Relaxed point defects in TiMoS3 (P21/m)

Each is one defect in a periodic cell, named by the atoms that it adds and removes. Nearby atoms may have rearranged, and its site needn't be the most stable one. Unless it was free, the lattice is the bulk crystal's, which may come from another functional.

One interstitial He atom (HeMo4S12Ti4), relaxed in r2SCAN with the lattice free:
21
Lattice="0 6.5989 0 3.8134 0 8.4606 2.3743 -16.4973 -8.5066" pbc="T T T"
S 1.608 -10.723 -5.743
S 1.622 -7.424 -5.74
Ti 2.683 -9.074 -4.342
Ti 2.683 -5.774 -4.342
S 3.726 -10.723 -2.879
S 3.76 -7.424 -2.835
S 0.798 -2.478 -2.821
S 0.798 0.828 -2.821
Mo 2.683 -5.824 -1.067
Mo 2.683 -2.424 -1.067
S 4.792 -12.413 -0.044
S 4.792 -9.033 -0.044
S 1.398 2.475 -0.015
S 1.394 -0.825 0.104
Mo 3.502 -4.124 1.011
Mo 3.503 -7.424 1.063
S 2.435 -2.489 2.783
S 2.435 0.839 2.783
Ti 3.518 -0.825 4.229
Ti 3.52 -4.124 4.262
He 3.363 5.774 7.066
